Relaxed structures: Ag3Sn with Ni on 9 of 18 Ag sites

The cell and atoms relaxed within their starting symmetry. The learned potential PET-MAD chose the sites of any additives.

The crystal (Ag9Ni9Sn6), relaxed in r2SCAN:
24
Lattice="5.9191 0.1156 -0.1844 2.8295 7.1557 0.1753 0.2406 1.9696 8.9151" pbc="T T T"
Ag 6.598 5.268 0.066
Ag 3.578 5.209 0.159
Ag 2.197 2.831 0.917
Sn 5.164 2.831 1.046
Ni 3.718 0.638 1.416
Ni 0.795 0.582 1.506
Ag 5.151 5.694 2.425
Sn 2.194 5.75 2.661
Ni 6.837 3.626 2.974
Ni 3.585 3.563 3.077
Ag 5.27 1.481 3.58
Sn 2.311 1.349 3.653
Ni 6.666 6.416 4.524
Ni 3.743 6.358 4.616
Sn 5.258 4.246 4.926
Ni 2.295 4.322 5.051
Ni 3.679 2.399 5.747
Ni 1.035 2.346 5.83
Sn 8.202 7.462 6.33
Ag 5.251 7.274 6.599
Ag 6.834 4.984 7.16
Ag 3.796 4.925 7.253
Ag 5.385 2.579 7.969
Sn 2.429 2.478 8.121
